Relaxed surfaces of ScAsO3 (Pnma)

Miller indices refer to the conventional cell with roughly a = 6.0 Å, b = 7.9 Å, c = 5.2 Å. A slab's termination, or an adsorbate's site, needn't be the most stable one. Unless it was free, the lattice is the bulk crystal's, which may come from another functional.

A (001) slab (12 As, 36 O and 12 Sc atoms), relaxed in r2SCAN:
60
Lattice="6.0122 0 0 0 7.768 0 0 0 29.4061" pbc="T T F"
O 1.662 4.516 7.61
O 1.662 7.136 7.61
O 5.67 1.942 7.704
As 3.859 1.942 7.945
As 2.778 5.826 7.963
Sc 0.115 0.005 8.531
Sc 0.115 3.879 8.531
O 4.013 0.54 9.042
O 4.013 3.343 9.042
O 5.643 5.826 9.261
O 2.745 5.826 9.854
O 1.149 0.625 10.179
O 1.149 3.259 10.179
As 0.045 1.942 10.828
Sc 3.047 3.914 10.792
Sc 3.047 7.738 10.792
As 5.981 5.826 11.03
O 4.955 4.441 11.601
O 4.955 7.211 11.601
O 3.365 1.942 11.727
O 0.336 1.942 12.575
O 1.916 4.46 12.703
O 1.916 7.192 12.703
As 2.962 5.826 13.281
As 3.066 1.942 13.491
Sc 0.027 3.89 13.474
Sc 0.027 7.762 13.474
O 4.116 0.578 14.136
O 4.116 3.306 14.136
O 5.714 5.826 14.325
O 2.708 5.826 15.081
O 1.11 0.578 15.27
O 1.11 3.306 15.27
As 0.06 1.942 15.915
Sc 3.033 3.89 15.932
Sc 3.033 7.762 15.932
As 5.968 5.826 16.125
O 4.923 4.46 16.703
O 4.923 7.192 16.703
O 3.342 1.942 16.831
O 0.358 1.942 17.679
O 1.949 4.441 17.805
O 1.949 7.211 17.805
As 2.975 5.826 18.376
As 3.051 1.942 18.578
Sc 0.041 3.914 18.614
Sc 0.041 7.738 18.614
O 4.155 0.625 19.227
O 4.155 3.259 19.227
O 5.751 5.826 19.552
O 2.636 5.826 20.145
O 1.007 0.54 20.364
O 1.007 3.343 20.364
Sc 3.121 0.005 20.875
Sc 3.121 3.879 20.875
As 5.784 5.826 21.443
As 0.853 1.942 21.461
O 2.664 1.942 21.702
O 4.668 4.516 21.796
O 4.668 7.136 21.796
